Relaxed structures: P-6m2 WN(10-10) on F-43m ScPtSb(100)

5 cells of WN(10-10) on 2 of ScPtSb(100), with [1-21-6] along [001]; the film is strained by −0.4% and −1.8% in the plane and +1.3% along its normal. The learned potential PET-MAD placed the film on the substrate, for up to three pairs of terminations. DFT then relaxed up to 6 Å on each side of the interface, with the rest of the substrate held and the rest of the film rigid, and the same atoms of each slab alone.

The interface (25 N, 14 Pt, 14 Sb, 14 Sc and 25 W atoms), relaxed in r2SCAN+rVV10:
92
Lattice="4.482 4.482 0 -4.482 4.482 0 0 0 48" pbc="T T F"
Pt -2.237 4.48 7.297
Sb 2.245 2.415 8.289
Sb 2.243 6.547 8.294
Sc 0.034 4.483 8.477
Sc 4.453 4.484 8.475
Pt 0.003 2.242 9.996
Pt 0.002 6.724 9.996
Sc -2.237 2.239 11.555
Sc 2.244 2.247 11.556
Sb -4.476 4.483 11.578
Sb -0.001 4.483 11.578
Pt -2.241 4.482 13.143
Pt 2.241 4.482 13.143
Sc 0 0 14.727
Sb -2.241 2.241 14.727
Sb 2.241 2.241 14.727
Sc 0 4.482 14.727
Pt 0 2.241 16.312
Pt 0 6.723 16.312
Sb 0 0 17.897
Sc -2.241 2.241 17.897
Sc 2.241 2.241 17.897
Sb 0 4.482 17.897
Pt -2.241 4.482 19.481
Pt 2.241 4.482 19.481
Sc 0 0 21.066
Sb -2.241 2.241 21.066
Sb 2.241 2.241 21.066
Sc 0 4.482 21.066
Pt 0 2.241 22.651
Pt 0 6.723 22.651
Sc -2.237 2.249 24.187
Sc -2.246 6.716 24.187
Sb -0.004 4.488 24.287
Sb 0.003 8.959 24.287
Pt -2.241 4.483 25.844
Pt 2.24 4.483 25.789
Sb -2.186 2.213 27.198
Sb 2.183 2.272 27.199
Sc -0.024 4.871 27.812
Sc 0.021 8.579 27.811
Pt -0.002 2.243 28.575
N -0.446 5.344 30.008
N 0.441 8.107 30.008
N 2.238 4.485 30.124
N 1.365 1.79 30.196
N -1.37 2.697 30.196
W 1.325 6.264 30.845
W -1.331 7.188 30.845
W -0.463 0.881 30.901
W 0.457 3.606 30.901
W -2.244 4.485 30.899
N -2.716 3.109 32.527
N 3.581 4.017 32.546
N 0.893 4.955 32.545
N -1.774 5.863 32.527
N -0.004 2.244 32.562
W 1.792 3.141 33.335
W -0.914 4.043 33.323
W -3.576 4.928 33.324
W 2.681 5.831 33.336
W -0.005 6.727 33.336
N 1.34 1.794 34.989
N -1.349 2.691 34.989
N 2.236 4.484 34.989
N -0.453 5.38 34.989
N 0.443 8.069 34.989
W -0.453 0.899 35.825
W 0.443 3.588 35.825
W -2.246 4.484 35.825
W 1.34 6.277 35.825
W -1.35 7.173 35.825
N -0.005 2.247 37.472
N -2.694 3.143 37.472
N 3.581 4.039 37.472
N 0.892 4.936 37.472
N -1.797 5.832 37.472
W 1.786 3.142 38.328
W -0.903 4.038 38.328
W -3.592 4.934 38.328
W 2.683 5.831 38.328
W -0.007 6.727 38.328
N 1.339 1.795 39.99
N -1.35 2.691 39.99
N 2.235 4.484 39.99
N -0.454 5.381 39.99
N 0.443 8.07 39.99
W -0.453 0.898 40.721
W 0.443 3.587 40.721
W -2.246 4.484 40.721
W 1.34 6.276 40.721
W -1.349 7.173 40.721

The strained slab of P-6m2 WN(10-10) alone (25 N and 25 W atoms), relaxed in r2SCAN+rVV10:
50
Lattice="4.482 4.482 0 -4.482 4.482 0 0 0 24" pbc="T T F"
N 1.33 1.801 6.701
N -1.359 2.698 6.701
N 2.227 4.49 6.701
N -0.462 5.387 6.701
N 0.434 8.076 6.701
W -0.462 0.905 7.425
W 0.435 3.594 7.425
W -2.255 4.49 7.425
W 1.331 6.283 7.425
W -1.358 7.18 7.425
N -0.015 2.25 9.089
N -2.704 3.146 9.089
N 3.571 4.043 9.089
N 0.881 4.939 9.089
N -1.808 5.836 9.089
W 1.778 3.147 9.881
W -0.912 4.043 9.881
W -3.601 4.939 9.882
W 2.674 5.836 9.882
W -0.015 6.732 9.882
N 1.33 1.8 11.54
N -1.359 2.696 11.54
N 2.226 4.489 11.54
N -0.463 5.385 11.54
N 0.433 8.074 11.54
W -0.463 0.904 12.377
W 0.433 3.593 12.377
W -2.256 4.489 12.377
W 1.329 6.282 12.377
W -1.36 7.178 12.377
N -0.015 2.252 14.024
N -2.704 3.148 14.024
N 3.571 4.045 14.024
N 0.882 4.941 14.024
N -1.808 5.837 14.024
W 1.776 3.147 14.879
W -0.913 4.043 14.879
W -3.602 4.94 14.879
W 2.672 5.836 14.879
W -0.017 6.732 14.879
N 1.329 1.8 16.542
N -1.36 2.697 16.542
N 2.225 4.489 16.542
N -0.464 5.386 16.542
N 0.433 8.075 16.542
W -0.463 0.903 17.273
W 0.433 3.592 17.273
W -2.256 4.489 17.273
W 1.33 6.282 17.273
W -1.36 7.178 17.273
